Relaxed structures from a DFT study of SiIOC(CH3)(CHC(CH3)(O)) adsorbed on Ru/Si-terminated CsCl-type RuSi(110)

They can include metastable forms and reference structures, such as a clean host or a free molecule. Learned potentials proposed many of the starting structures, and made any amorphous part.

A slab (C5H7IO2Ru32Si33), relaxed in rev-vdW-DF2 with the first 32 atoms held:
80
Lattice="10.1525 0 0 -3.3842 9.5719 0 0 0 25" pbc="T T F"
Ru 0.846 1.196 6
Si 3.384 1.196 6
Ru 5.922 1.196 6
Si 8.46 1.196 6
Si 0 3.59 6
Ru 2.538 3.59 6
Si 5.076 3.59 6
Ru 7.614 3.59 6
Ru -0.846 5.982 6
Si 1.692 5.982 6
Ru 4.23 5.982 6
Si 6.768 5.982 6
Si -1.692 8.375 6
Ru 0.846 8.375 6
Si 3.384 8.375 6
Ru 5.922 8.375 6
Si 0 0 8.072
Ru 2.538 0 8.072
Si 5.076 0 8.072
Ru 7.614 0 8.072
Ru -0.846 2.393 8.072
Si 1.692 2.393 8.072
Ru 4.23 2.393 8.072
Si 6.768 2.393 8.072
Si -1.692 4.786 8.072
Ru 0.846 4.786 8.072
Si 3.384 4.786 8.072
Ru 5.922 4.786 8.072
Ru -2.538 7.179 8.072
Si 0 7.179 8.072
Ru 2.538 7.179 8.072
Si 5.076 7.179 8.072
Ru 0.89 1.2 10.074
Ru 5.921 1.203 10.081
Ru 2.513 3.624 10.117
Ru 7.616 3.595 10.085
Ru -0.859 5.983 10.127
Ru 4.205 6.009 10.121
Ru 5.96 8.345 10.111
Ru 0.854 8.379 10.129
Si 3.402 8.399 10.148
Si 3.385 1.211 10.184
Si 8.476 1.182 10.18
Si -0.006 3.564 10.185
Si 5.072 3.583 10.162
Si 1.695 5.967 10.194
Si 6.761 5.965 10.197
Si -1.728 8.395 10.252
Ru 4.228 2.402 12.117
Ru 9.291 2.367 12.118
Ru 5.893 4.75 12.12
Si -0.005 7.152 12.081
Ru 4.211 9.565 12.103
Si 5.07 0.039 12.228
Si 1.676 2.308 12.221
Si 8.399 4.748 12.227
Ru 0.819 4.752 12.216
Si 3.383 4.77 12.246
Ru 2.511 7.18 12.223
Si 5.096 7.175 12.18
Si 6.761 2.38 12.313
Ru -2.502 7.171 12.297
Ru -0.861 9.519 12.26
Si 10.094 0.071 12.67
Si 1.65 7.216 14.375
C -0.775 8.843 14.391
O 6.461 9.245 14.355
C -1.818 7.753 14.454
C 6.957 7.991 14.581
H -1.468 6.81 14.891
O 0.462 8.23 14.856
I 0.707 4.71 14.999
H 5.023 7.127 15.02
H 1.481 0.992 15.147
H 3.254 1.131 15.275
C 2.403 0.441 15.354
H 6.42 6.068 15.405
C 6.058 7.104 15.389
H 2.359 0.054 16.389
H 6.046 7.494 16.422

A slab (C5H7IO2Ru32Si33), relaxed in rev-vdW-DF2 with the first 32 atoms held:
80
Lattice="10.1525 0 0 -3.3842 9.5719 0 0 0 25" pbc="T T F"
Ru 0.846 1.196 6
Si 3.384 1.196 6
Ru 5.922 1.196 6
Si 8.46 1.196 6
Si 0 3.59 6
Ru 2.538 3.59 6
Si 5.076 3.59 6
Ru 7.614 3.59 6
Ru -0.846 5.982 6
Si 1.692 5.982 6
Ru 4.23 5.982 6
Si 6.768 5.982 6
Si -1.692 8.375 6
Ru 0.846 8.375 6
Si 3.384 8.375 6
Ru 5.922 8.375 6
Si 0 0 8.072
Ru 2.538 0 8.072
Si 5.076 0 8.072
Ru 7.614 0 8.072
Ru -0.846 2.393 8.072
Si 1.692 2.393 8.072
Ru 4.23 2.393 8.072
Si 6.768 2.393 8.072
Si -1.692 4.786 8.072
Ru 0.846 4.786 8.072
Si 3.384 4.786 8.072
Ru 5.922 4.786 8.072
Ru -2.538 7.179 8.072
Si 0 7.179 8.072
Ru 2.538 7.179 8.072
Si 5.076 7.179 8.072
Ru 0.854 8.39 10.039
Ru 0.855 1.18 10.088
Si 3.363 1.159 10.143
Ru 5.905 1.208 10.104
Ru 2.518 3.608 10.124
Ru 7.601 3.584 10.103
Ru -0.849 5.941 10.055
Ru 5.934 8.365 10.082
Si 8.464 1.181 10.164
Si -0.006 3.572 10.183
Si 5.077 3.598 10.225
Si 1.645 6 10.22
Ru 4.23 5.966 10.151
Si 6.793 6.003 10.157
Si -1.652 8.352 10.207
Si 3.379 8.383 10.172
Ru 9.321 2.341 12.111
Ru -2.505 7.167 12.127
Ru 2.439 7.268 12.117
Ru -0.812 9.566 12.142
Ru 4.259 9.55 12.112
Si 6.817 2.339 12.205
Si 1.717 2.403 12.219
Ru 4.223 2.42 12.174
Ru 5.958 4.738 12.219
Si -1.693 4.798 12.221
Ru 0.772 4.807 12.205
Si 5.126 7.178 12.212
Si 5.085 0.069 12.309
Si -3.365 9.554 12.267
Si 3.368 4.899 12.367
Si -0.006 7.207 12.793
Si 4.994 3.534 14.147
C 2.997 5.181 14.325
C 1.549 4.722 14.397
H 2.679 7.377 14.374
O 0.242 6.823 14.476
C 0.359 5.452 14.586
H 1.475 3.69 14.755
C 3.241 6.573 14.895
H 4.311 6.819 14.861
H -1.758 5.2 14.981
O 3.813 4.279 15.09
H -0.767 3.74 15.303
C -0.784 4.837 15.341
H 2.905 6.596 15.947
I 6.29 2.395 15.951
H -0.69 5.157 16.394

A slab (C5H7IO2Ru32Si33), relaxed in rev-vdW-DF2 with the first 32 atoms held:
80
Lattice="10.1525 0 0 -3.3842 9.5719 0 0 0 25" pbc="T T F"
Ru 0.846 1.196 6
Si 3.384 1.196 6
Ru 5.922 1.196 6
Si 8.46 1.196 6
Si 0 3.59 6
Ru 2.538 3.59 6
Si 5.076 3.59 6
Ru 7.614 3.59 6
Ru -0.846 5.982 6
Si 1.692 5.982 6
Ru 4.23 5.982 6
Si 6.768 5.982 6
Si -1.692 8.375 6
Ru 0.846 8.375 6
Si 3.384 8.375 6
Ru 5.922 8.375 6
Si 0 0 8.072
Ru 2.538 0 8.072
Si 5.076 0 8.072
Ru 7.614 0 8.072
Ru -0.846 2.393 8.072
Si 1.692 2.393 8.072
Ru 4.23 2.393 8.072
Si 6.768 2.393 8.072
Si -1.692 4.786 8.072
Ru 0.846 4.786 8.072
Si 3.384 4.786 8.072
Ru 5.922 4.786 8.072
Ru -2.538 7.179 8.072
Si 0 7.179 8.072
Ru 2.538 7.179 8.072
Si 5.076 7.179 8.072
Ru 0.842 1.201 10.088
Ru 5.968 1.194 10.098
Ru 2.544 3.582 10.09
Ru 7.579 3.613 10.135
Ru -0.856 5.982 10.099
Ru 4.186 5.984 10.104
Si -1.655 8.42 10.139
Ru 0.86 8.351 10.09
Ru 5.936 8.38 10.102
Si 3.419 1.201 10.197
Si 8.466 1.203 10.195
Si -0.004 3.577 10.169
Si 5.068 3.571 10.154
Si 1.669 5.962 10.191
Si 6.783 5.973 10.211
Si 3.339 8.409 10.237
Si 5.017 7.179 12.01
Ru 2.54 0.028 12.109
Ru 4.293 2.446 12.132
Ru 9.291 2.377 12.13
Ru 0.84 4.732 12.117
Si -1.679 4.758 12.236
Ru 5.882 4.898 12.242
Ru -2.487 7.187 12.162
Si -0.007 7.171 12.211
Ru 2.492 7.196 12.248
Si 1.711 2.388 12.251
Si 6.781 2.375 12.333
Si 3.359 4.797 12.309
Ru 4.269 9.465 12.265
Si -3.368 9.555 12.302
Si 5.074 0.123 12.645
Si 6.453 6.495 14.084
C 3.141 7.612 14.42
C 4.366 8.492 14.394
O 1.486 9.364 14.355
C 1.827 8.075 14.606
O 5.46 7.66 14.776
H 3.327 6.624 14.857
H -0.201 7.463 15.029
H 6.924 0.776 15.206
H 8.698 0.634 15.31
C 7.753 0.082 15.384
C 0.82 7.32 15.413
H 1.051 6.248 15.465
I 7.392 5.474 16.154
H 0.837 7.737 16.436
H 4.281 9.244 16.407

A slab (C5H7IO2Ru32Si33), relaxed in rev-vdW-DF2 with the first 32 atoms held:
80
Lattice="10.1525 0 0 -3.3842 9.5719 0 0 0 25" pbc="T T F"
Ru 0.846 1.196 6
Si 3.384 1.196 6
Ru 5.922 1.196 6
Si 8.46 1.196 6
Si 0 3.59 6
Ru 2.538 3.59 6
Si 5.076 3.59 6
Ru 7.614 3.59 6
Ru -0.846 5.982 6
Si 1.692 5.982 6
Ru 4.23 5.982 6
Si 6.768 5.982 6
Si -1.692 8.375 6
Ru 0.846 8.375 6
Si 3.384 8.375 6
Ru 5.922 8.375 6
Si 0 0 8.072
Ru 2.538 0 8.072
Si 5.076 0 8.072
Ru 7.614 0 8.072
Ru -0.846 2.393 8.072
Si 1.692 2.393 8.072
Ru 4.23 2.393 8.072
Si 6.768 2.393 8.072
Si -1.692 4.786 8.072
Ru 0.846 4.786 8.072
Si 3.384 4.786 8.072
Ru 5.922 4.786 8.072
Ru -2.538 7.179 8.072
Si 0 7.179 8.072
Ru 2.538 7.179 8.072
Si 5.076 7.179 8.072
Ru 0.875 1.166 10.126
Ru 5.943 1.189 10.128
Ru 2.562 3.578 10.103
Si 5.096 3.635 10.145
Ru 7.608 3.587 10.084
Ru -0.849 5.988 10.081
Ru 4.2 6.007 10.109
Ru 0.85 8.359 10.119
Ru 5.88 8.413 10.137
Si 3.371 1.196 10.213
Si 8.467 1.204 10.212
Si -0.009 3.591 10.161
Si 1.683 5.964 10.199
Si 6.782 5.98 10.179
Si -1.709 8.347 10.157
Si 3.389 8.37 10.214
Ru -0.843 2.42 12.121
Ru 0.807 4.759 12.115
Ru 5.921 4.801 12.114
Ru -2.526 7.196 12.118
Si 1.719 9.528 12.081
Ru 2.601 0.005 12.238
Ru 4.232 2.385 12.183
Si 6.77 2.425 12.21
Ru 2.537 7.15 12.203
Si 5.135 7.162 12.172
Si 0.038 0.033 12.296
Si 1.656 2.421 12.251
Si 3.362 4.723 12.268
Si -0.022 7.151 12.279
Ru 4.197 9.564 12.292
Si 8.452 4.796 12.351
Si 3.662 1.105 14.108
O 2.626 7.294 14.415
C 3.956 9.29 14.672
C 3.702 7.849 14.765
O 5.052 0.331 14.871
C 6.324 0.67 14.924
H 8.33 0.033 15.012
H 6.03 2.797 15.006
H 4.695 5.976 15.134
H 5.762 7.418 15.329
H 7.712 2.268 15.366
C 6.65 2.017 15.48
C 4.746 7.022 15.468
I 2.44 1.862 16.17
H 4.513 7.051 16.547
H 6.385 2.005 16.552

A slab (C5H7IO2Ru32Si33), relaxed in rev-vdW-DF2 with the first 32 atoms held:
80
Lattice="10.1525 0 0 -3.3842 9.5719 0 0 0 25" pbc="T T F"
Ru 0.846 1.196 6
Si 3.384 1.196 6
Ru 5.922 1.196 6
Si 8.46 1.196 6
Si 0 3.59 6
Ru 2.538 3.59 6
Si 5.076 3.59 6
Ru 7.614 3.59 6
Ru -0.846 5.982 6
Si 1.692 5.982 6
Ru 4.23 5.982 6
Si 6.768 5.982 6
Si -1.692 8.375 6
Ru 0.846 8.375 6
Si 3.384 8.375 6
Ru 5.922 8.375 6
Si 0 0 8.072
Ru 2.538 0 8.072
Si 5.076 0 8.072
Ru 7.614 0 8.072
Ru -0.846 2.393 8.072
Si 1.692 2.393 8.072
Ru 4.23 2.393 8.072
Si 6.768 2.393 8.072
Si -1.692 4.786 8.072
Ru 0.846 4.786 8.072
Si 3.384 4.786 8.072
Ru 5.922 4.786 8.072
Ru -2.538 7.179 8.072
Si 0 7.179 8.072
Ru 2.538 7.179 8.072
Si 5.076 7.179 8.072
Ru 0.842 1.213 10.119
Ru 5.964 1.159 10.137
Ru 2.541 3.584 10.081
Ru 7.644 3.564 10.109
Si 6.749 5.937 10.145
Ru -0.87 5.994 10.104
Ru 4.237 5.985 10.084
Ru 0.817 8.406 10.126
Ru 5.902 8.383 10.128
Si 3.401 1.225 10.157
Si 8.456 1.202 10.213
Si 0.009 3.608 10.199
Si 5.062 3.592 10.178
Si 1.701 5.981 10.161
Si -1.679 8.376 10.213
Si 3.378 8.368 10.212
Si 10.126 0.044 12.081
Ru 4.218 2.376 12.118
Ru 0.885 4.813 12.115
Ru 5.923 4.771 12.114
Ru 2.535 7.152 12.121
Ru -0.844 2.422 12.203
Si 6.709 2.41 12.172
Si 5.074 7.147 12.21
Ru -2.54 7.188 12.184
Ru -0.909 9.567 12.238
Ru 7.647 0.009 12.292
Si 1.714 2.421 12.278
Si -1.669 4.849 12.269
Si 0.036 7.151 12.251
Si 1.654 9.539 12.296
Si 3.393 4.776 12.351
Si -1.97 8.468 14.108
O 9.22 2.279 14.414
C 7.889 0.284 14.671
C 8.143 1.726 14.764
C 5.52 8.904 14.923
O 6.792 9.243 14.87
H 5.816 6.777 15.007
H 3.514 9.543 15.012
H 7.142 3.596 15.123
H 6.085 2.15 15.338
H 4.133 7.304 15.363
C 7.099 2.554 15.466
C 5.194 7.557 15.478
I -0.749 7.713 16.171
H 7.34 2.535 16.544
H 5.456 7.57 16.551
